Relaxed crystal structures

AgCu2PSe4 (I-42m), relaxed in r2SCAN:
{"group": "I-42m", "cell": {"a": 5.788, "c": 10.389}, "sites": [["Ag", "2a", 0, 0, 0], ["Cu", "4d", 0, 0.5, 0.25], ["P", "2b", 0, 0, 0.5], ["Se", "8i", 0.2214, 0.2214, 0.3693]]}

LiCuTe (P4/nmm), relaxed in r2SCAN:
{"group": "P4/nmm", "origin": 2, "cell": {"a": 4.42, "c": 6.306}, "sites": [["Cu", "2a", 0.75, 0.25, 0], ["Li", "2b", 0.75, 0.25, 0.5], ["Te", "2c", 0.25, 0.25, 0.2371]]}
